Relaxed point defects in TaHf2N3 (I4/mmm)

Each is one defect in a periodic cell, named by the atoms that it adds and removes. Nearby atoms may have rearranged, and its site needn't be the most stable one. Unless it was free, the lattice is the bulk crystal's, which may come from another functional.

One N vacancy (Hf18N26Ta9), relaxed in r2SCAN:
53
Lattice="9.5016 0 0 0 9.5016 0 -4.7508 -4.7508 6.7461" pbc="T T T"
Ta 0 0 0
Ta 3.077 0 0
Ta 6.425 0 0
N 4.751 1.509 0
N 1.663 1.663 0
N 7.839 1.663 0
Ta 0 3.077 0
Ta 3.303 3.303 0
Ta 6.198 3.303 0
N 1.509 4.751 0
N 7.992 4.751 0
Ta 3.303 6.198 0
Ta 6.198 6.198 0
Ta 0 6.425 0
N 1.663 7.839 0
N 7.839 7.839 0
N 4.751 7.992 0
Hf 1.559 1.559 2.181
Hf 4.751 1.601 2.17
Hf 7.942 1.559 2.181
Hf 1.601 4.751 2.17
Hf 4.751 4.751 2.155
Hf 7.901 4.751 2.17
Hf 1.559 7.942 2.181
Hf 4.751 7.901 2.17
Hf 7.942 7.942 2.181
N 0 0 2.311
N 3.176 0 2.277
N 6.326 0 2.277
N 3.146 3.146 2.277
N 6.356 3.146 2.277
N 0 3.176 2.277
N 0 6.326 2.277
N 3.146 6.356 2.277
N 6.356 6.356 2.277
N 4.751 4.751 4.435
N -1.605 -1.605 4.469
N 1.605 -1.605 4.469
N 4.751 -1.575 4.469
N -1.605 1.605 4.469
N 1.605 1.605 4.469
N 4.751 1.575 4.469
N -1.575 4.751 4.469
N 1.575 4.751 4.469
Hf -3.191 -3.191 4.565
Hf 3.191 -3.191 4.565
Hf 0 -3.15 4.576
Hf -3.15 0 4.576
Hf 0 0 4.591
Hf 3.15 0 4.576
Hf 0 3.15 4.576
Hf -3.191 3.191 4.565
Hf 3.191 3.191 4.565
